Relaxed structures: R-3m KNdS2(10-14) on F-43m InP(110)

2 cells of KNdS2(10-14) on 3 of InP(110), with [1-210] along [1-10]; the film is strained by +1.1% and −0.2% in the plane and +0.1% along its normal. The learned potential PET-MAD placed the film on the substrate, for up to three pairs of terminations. DFT then relaxed up to 6 Å on each side of the interface, with the rest of the substrate held and the rest of the film rigid, and the same atoms of each slab alone.

The interface (33 In, 12 K, 12 Nd, 33 P and 24 S atoms), relaxed in r2SCAN+rVV10:
114
Lattice="4.162 0 0 0 17.658 0 0 0 53.76" pbc="T T F"
P 2.079 4.235 7.256
P 2.079 10.121 7.256
P 2.079 16.007 7.256
In 4.16 5.468 7.918
In 4.16 11.354 7.918
In 4.16 17.24 7.918
In 2.084 2.93 9.477
In 2.084 8.816 9.477
In 2.084 14.702 9.477
P 0.002 1.466 9.577
P 0.002 7.352 9.577
P 0.002 13.238 9.577
P 2.082 4.383 11.611
P 2.082 10.269 11.611
P 2.082 16.155 11.611
In 0.002 5.865 11.671
In 0.002 11.752 11.671
In 0.002 17.637 11.671
P 0 1.472 13.717
In 2.081 2.943 13.717
P 0 7.357 13.717
In 2.081 8.829 13.717
P 0 13.243 13.717
In 2.081 14.715 13.717
In 0 0 15.798
P 2.081 4.415 15.798
In 0 5.886 15.798
P 2.081 10.3 15.798
In 0 11.772 15.798
P 2.081 16.186 15.798
P 0 1.472 17.879
In 2.081 2.943 17.879
P 0 7.357 17.879
In 2.081 8.829 17.879
P 0 13.243 17.879
In 2.081 14.715 17.879
In 0 0 19.96
P 2.081 4.415 19.96
In 0 5.886 19.96
P 2.081 10.3 19.96
In 0 11.772 19.96
P 2.081 16.186 19.96
P 0 1.472 22.041
In 2.081 2.943 22.041
P 0 7.357 22.041
In 2.081 8.829 22.041
P 0 13.243 22.041
In 2.081 14.715 22.041
P 2.08 4.387 24.137
In 4.161 5.883 24.143
P 2.08 10.317 24.086
In 4.161 11.771 24.139
P 2.08 16.165 24.138
In 4.161 17.645 24.099
P 4.16 1.442 26.232
P 4.16 7.403 26.186
In 2.079 8.872 26.176
In 2.079 14.617 26.179
In 2.079 2.947 26.251
P 4.16 13.172 26.294
In 4.16 17.149 27.82
In 4.16 5.856 28.2
P 2.079 4.373 28.314
P 2.077 10.125 28.334
In 4.158 11.493 28.289
P 2.079 15.907 28.414
S 4.16 6.833 30.663
S 4.159 12.16 31.008
K 2.078 0.695 31.106
Nd 2.079 4.885 31.144
Nd 2.078 14.234 31.118
K 2.083 9.296 31.191
S 4.159 16.014 31.302
S 4.16 3.005 31.376
S 2.078 13.803 33.946
S 2.078 5.014 33.982
K 4.159 7.407 34.107
Nd 4.159 11.905 34.062
Nd 4.159 3.026 34.156
S 2.078 1.08 34.337
S 2.078 9.918 34.264
K 4.159 16.295 34.26
S 4.16 3.076 36.971
S 4.16 11.905 36.971
Nd 2.077 1.041 37.142
K 2.077 5.454 37.142
Nd 2.077 9.87 37.142
K 2.077 14.283 37.142
S 4.156 7.831 37.316
S 4.156 16.66 37.316
S 2.079 1.063 39.989
S 2.079 9.892 39.989
K 4.158 3.441 40.16
Nd 4.158 7.857 40.161
K 4.158 12.27 40.16
Nd 4.158 16.686 40.161
S 2.075 5.818 40.334
S 2.075 14.647 40.334
S 4.158 7.758 43.079
S 4.158 16.587 43.079
K 2.077 1.336 43.228
K 2.077 10.165 43.228
Nd 2.076 5.779 43.251
Nd 2.076 14.608 43.251
S 4.155 3.753 43.351
S 4.155 12.582 43.351
S 2.08 5.604 46.125
S 2.08 14.433 46.125
Nd 4.157 3.571 46.158
Nd 4.157 12.4 46.158
K 4.162 8.101 46.343
K 4.162 16.93 46.343
S 2.076 1.712 46.401
S 2.076 10.541 46.401

The strained slab of R-3m KNdS2(10-14) alone (12 K, 12 Nd and 24 S atoms), relaxed in r2SCAN+rVV10:
48
Lattice="4.162 0 0 0 17.658 0 0 0 28.8" pbc="T T F"
K 2.08 0.566 6.736
S 4.16 6.898 6.734
K 2.08 9.394 6.738
S 4.16 15.727 6.733
S 4.16 3.076 7.013
Nd 2.078 5.072 7.046
S 4.159 11.906 7.013
Nd 2.078 13.901 7.046
S 2.078 4.892 9.772
S 2.078 13.721 9.772
Nd 4.159 2.898 9.852
K 4.16 7.363 9.872
Nd 4.159 11.728 9.852
K 4.159 16.192 9.872
S 2.078 0.96 10.024
S 2.078 9.79 10.024
S 4.16 2.917 12.716
S 4.16 11.746 12.716
Nd 2.077 0.882 12.888
K 2.077 5.295 12.888
Nd 2.077 9.711 12.888
K 2.077 14.124 12.888
S 4.155 7.672 13.061
S 4.155 16.501 13.061
S 2.079 0.904 15.735
S 2.079 9.733 15.735
K 4.158 3.282 15.906
Nd 4.158 7.698 15.906
K 4.158 12.111 15.906
Nd 4.158 16.527 15.906
S 2.074 5.659 16.08
S 2.074 14.488 16.08
S 4.157 7.599 18.824
S 4.157 16.428 18.824
K 2.076 1.177 18.974
Nd 2.076 5.62 18.996
K 2.076 10.006 18.974
Nd 2.076 14.449 18.996
S 4.154 3.594 19.096
S 4.154 12.423 19.096
Nd 4.156 3.412 21.904
S 2.079 5.445 21.871
Nd 4.156 12.241 21.904
S 2.079 14.274 21.871
S 2.076 1.553 22.146
K 4.161 7.942 22.089
S 2.076 10.382 22.146
K 4.161 16.771 22.089
